Relaxed surfaces of GaSb2Te2Cl4 (P-1)

Miller indices refer to the conventional cell with roughly a = 9.4 Å, b = 13.4 Å, c = 17.9 Å, alpha = 75.4°, beta = 87.8°, gamma = 88.6°. A slab's termination, or an adsorbate's site, needn't be the most stable one. Unless it was free, the lattice is the bulk crystal's, which may come from another functional.

A (10-1) slab (64 Cl, 16 Ga, 32 Sb and 32 Te atoms), relaxed in r2SCAN:
144
Lattice="13.4652 0 0 4.9159 20.0005 0 0 0 30.8116" pbc="T T F"
Cl 8.896 18.593 6.742
Cl 13.888 9.197 7.158
Cl 9.021 5.769 7.261
Cl 13.44 18.885 7.279
Cl 6.477 16.012 7.445
Cl 5.534 19.536 7.465
Cl 7.407 8.992 7.696
Cl 14.379 5.655 7.828
Cl 16.302 16.837 7.853
Ga 7.137 18.06 7.856
Cl 3.62 8.017 8.225
Cl 12.972 15.414 8.219
Ga 14.912 7.705 8.332
Ga 14.238 17.197 8.377
Ga 8.743 7.486 8.539
Te 6.226 12.088 8.588
Cl 10.627 8.485 9.034
Sb 0.653 2.297 9.193
Sb 9.286 11.857 9.189
Sb 3.415 1.346 9.405
Te 4.212 4.119 9.434
Te 12.501 12.112 9.61
Te 16.276 13.746 9.648
Sb 7.325 3.758 9.796
Te 7.002 0.873 9.905
Sb 16.114 10.885 9.904
Cl 7.574 18.237 10.019
Sb 10.146 0.614 10.15
Te 10.445 3.484 10.176
Sb 5.703 14.38 10.202
Cl 7.789 6.771 10.416
Cl 14.387 8.032 10.481
Te 9.034 14.347 10.518
Cl 14.199 17.686 10.561
Sb 5.415 10.476 10.791
Te 13.117 0.328 10.956
Te 14.241 4.229 11.322
Sb 12.597 14.301 11.424
Te 8.976 10.396 11.57
Cl 4.344 7.164 11.721
Sb 12.295 10.348 11.827
Cl 17.535 16.653 11.809
Cl 10.835 18.031 11.961
Te 3.508 1.223 12.219
Sb 3.668 4.073 12.211
Cl 11.054 6.517 12.34
Sb 15.356 13.857 12.357
Te 5.528 12.732 12.514
Te 6.943 3.951 12.564
Te 15.148 10.999 12.583
Sb 6.662 1.113 12.695
Te 9.718 0.568 12.942
Sb 8.746 12.876 12.943
Sb 10.609 3.284 13
Sb 13.331 2.19 13.096
Te 11.749 12.56 13.519
Cl 8.065 16.333 13.463
Ga 10.028 17.209 13.815
Ga 4.289 7.669 13.855
Ga 16.99 17.073 13.906
Cl 5.182 9.642 14.133
Cl 14.824 17.067 14.073
Ga 10.976 7.016 14.46
Cl 2.22 7.615 14.529
Cl 17.843 18.996 14.459
Cl 11.412 15.697 14.573
Cl 11.957 8.942 14.753
Cl 5.441 6.229 15.013
Cl 1.852 4.065 15.228
Cl 8.938 7.055 15.228
Cl 4.394 15.519 15.162
Cl 9.945 18.772 15.352
Cl 8.878 10.754 15.46
Cl 4.969 2.47 15.584
Cl 12.054 5.461 15.584
Cl 14.429 14.007 15.65
Cl 8.466 3.296 15.799
Cl 1.95 0.583 16.058
Cl 7.411 13.829 16.239
Cl 11.687 1.91 16.282
Ga 2.931 2.51 16.352
Cl 14.445 10.53 16.353
Cl 3.998 12.459 16.739
Cl 13.641 19.884 16.679
Ga 15.298 12.453 16.905
Ga 9.618 1.856 16.956
Ga 8.795 12.317 16.996
Cl 10.758 13.193 17.348
Te 7.074 16.966 17.293
Sb 14.041 7.336 17.716
Sb 3.298 6.242 17.812
Te 4.189 8.957 17.87
Sb 10.077 16.65 17.868
Sb 7.245 8.413 18.117
Te 6.964 5.575 18.248
Te 17.14 18.527 18.229
Te 13.295 16.794 18.298
Cl 2.853 3.008 18.471
Sb 16.932 15.669 18.454
Sb 10.239 5.453 18.6
Te 10.398 8.302 18.592
Cl 7.988 11.495 18.85
Cl 14.753 12.873 19.003
Sb 6.528 19.178 18.985
Cl 9.563 2.362 19.091
Te 9.847 19.13 19.242
Sb 6.226 15.225 19.388
Te 13.131 5.296 19.489
Te 14.255 9.198 19.855
Sb 13.408 19.05 20.02
Cl 12.985 1.493 20.331
Cl 4.624 11.84 20.25
Te 9.789 15.179 20.294
Cl 6.118 2.754 20.395
Te 3.461 6.042 20.635
Sb 13.119 15.146 20.61
Sb 3.761 8.912 20.661
Cl 11.248 11.289 20.792
Te 6.905 8.652 20.906
Sb 16.174 18.641 20.908
Sb 6.582 5.768 21.015
Te 16.012 15.78 21.163
Te 6.322 17.414 21.201
Te 9.695 5.406 21.377
Sb 10.492 8.18 21.407
Sb 13.254 7.229 21.619
Sb 9.537 17.668 21.623
Cl 3.28 1.041 21.777
Te 12.597 17.438 22.224
Ga 5.164 2.039 22.273
Ga 4.585 12.329 22.434
Ga 12.46 1.821 22.48
Cl 10.287 1.508 22.587
Cl 5.851 14.112 22.593
Cl 12.993 3.871 22.983
Ga 11.686 11.466 22.956
Cl 15.986 12.689 22.959
Cl 6.5 0.534 23.115
Cl 13.289 9.99 23.347
Cl 12.346 13.514 23.367
Cl 5.383 10.641 23.533
Cl 4.886 3.757 23.551
Cl 13.484 0.328 23.653
Cl 9.927 10.933 24.07

A (10-1) slab with CO added as an adsorbate (1 C, 64 Cl, 16 Ga, 1 O, 32 Sb and 32 Te atoms), relaxed in r2SCAN with the first 72 atoms held:
146
Lattice="13.4652 0 0 4.9159 20.0005 0 0 0 30.8116" pbc="T T F"
Cl 8.896 18.593 5.492
Cl 13.888 9.197 5.908
Cl 9.021 5.769 6.011
Cl 13.44 18.885 6.029
Cl 6.477 16.012 6.195
Cl 5.534 19.536 6.215
Cl 7.407 8.992 6.446
Cl 14.379 5.655 6.578
Cl 16.302 16.837 6.603
Ga 7.137 18.06 6.606
Cl 3.62 8.017 6.975
Cl 12.972 15.414 6.969
Ga 14.912 7.705 7.082
Ga 14.238 17.197 7.127
Ga 8.743 7.486 7.289
Te 6.226 12.088 7.338
Cl 10.627 8.485 7.784
Sb 0.653 2.297 7.943
Sb 9.286 11.857 7.939
Sb 3.415 1.346 8.155
Te 4.212 4.119 8.184
Te 12.501 12.112 8.36
Te 16.276 13.746 8.398
Sb 7.325 3.758 8.546
Te 7.002 0.873 8.655
Sb 16.114 10.885 8.654
Cl 7.574 18.237 8.769
Sb 10.146 0.614 8.9
Te 10.445 3.484 8.926
Sb 5.703 14.38 8.952
Cl 7.789 6.771 9.166
Cl 14.387 8.032 9.231
Te 9.034 14.347 9.268
Cl 14.199 17.686 9.311
Sb 5.415 10.476 9.541
Te 13.117 0.328 9.706
Te 14.241 4.229 10.072
Sb 12.597 14.301 10.174
Te 8.976 10.396 10.32
Cl 4.344 7.164 10.471
Sb 12.295 10.348 10.577
Cl 17.535 16.653 10.559
Cl 10.835 18.031 10.711
Te 3.508 1.223 10.969
Sb 3.668 4.073 10.961
Cl 11.054 6.517 11.09
Sb 15.356 13.857 11.107
Te 6.943 3.951 11.314
Te 15.148 10.999 11.333
Te 5.528 12.732 11.264
Sb 6.662 1.113 11.445
Te 9.718 0.568 11.692
Sb 8.746 12.876 11.693
Sb 13.331 2.19 11.846
Sb 10.609 3.284 11.75
Cl 8.065 16.333 12.213
Te 11.749 12.56 12.269
Ga 4.289 7.669 12.605
Ga 10.028 17.209 12.565
Ga 16.99 17.073 12.656
Cl 14.824 17.067 12.823
Cl 5.182 9.642 12.883
Ga 10.976 7.016 13.21
Cl 17.843 18.996 13.209
Cl 2.22 7.615 13.279
Cl 11.412 15.697 13.323
Cl 11.957 8.942 13.503
Cl 5.441 6.229 13.763
Cl 4.394 15.519 13.912
Cl 1.852 4.065 13.978
Cl 8.938 7.055 13.978
Cl 9.945 18.772 14.102
Cl 8.865 10.749 14.202
Cl 4.966 2.468 14.33
Cl 12.056 5.464 14.337
Cl 14.432 14.002 14.407
Cl 8.462 3.295 14.552
Cl 1.945 0.583 14.824
Cl 11.681 1.909 15.026
Cl 7.407 13.828 14.986
Ga 2.931 2.509 15.103
Cl 14.456 10.525 15.107
Cl 13.635 19.881 15.43
Cl 4.004 12.462 15.504
Ga 9.614 1.851 15.705
Ga 8.788 12.312 15.74
Ga 15.302 12.451 15.663
Te 7.076 16.967 16.047
Cl 10.754 13.178 16.09
Sb 14.043 7.338 16.47
Sb 3.302 6.244 16.562
Te 4.195 8.959 16.626
Sb 10.079 16.66 16.621
Sb 7.249 8.408 16.869
Te 6.966 5.569 16.999
Te 17.149 18.533 16.997
Te 13.297 16.799 17.058
Cl 2.862 3.013 17.223
Sb 16.932 15.676 17.203
Sb 10.238 5.445 17.348
Te 10.402 8.295 17.343
Cl 7.978 11.487 17.593
Cl 9.569 2.358 17.84
Cl 14.755 12.866 17.76
Sb 6.557 19.173 17.753
Te 9.845 19.126 17.997
Sb 6.225 15.219 18.13
Te 13.135 5.288 18.235
Te 14.259 9.193 18.617
Sb 13.404 19.044 18.793
Cl 4.627 11.841 19.025
Te 9.79 15.173 19.037
Cl 12.992 1.492 19.091
Cl 6.132 2.746 19.161
Te 3.467 6.038 19.385
Sb 3.771 8.907 19.418
Sb 13.114 15.14 19.36
Cl 11.256 11.313 19.518
Te 6.911 8.647 19.659
Sb 16.174 18.632 19.672
Sb 6.583 5.762 19.766
Te 16.011 15.769 19.913
Te 6.327 17.395 19.961
Te 9.699 5.399 20.127
Sb 10.503 8.166 20.157
Sb 13.26 7.21 20.367
Sb 9.529 17.642 20.386
Cl 3.287 1.04 20.541
Ga 5.173 2.033 21.038
Te 12.591 17.42 20.988
Ga 12.466 1.819 21.238
Ga 4.588 12.319 21.211
Cl 10.293 1.512 21.345
Cl 5.856 14.103 21.377
Cl 13.002 3.869 21.743
Ga 11.637 11.487 21.688
Cl 15.99 12.674 21.74
Cl 6.507 0.529 21.887
Cl 13.196 9.984 22.133
Cl 12.331 13.524 22.121
Cl 4.897 3.755 22.311
Cl 5.394 10.629 22.301
Cl 13.488 0.327 22.414
C 9.166 15.314 22.668
Cl 9.829 11.026 22.757
O 8.966 14.727 23.604
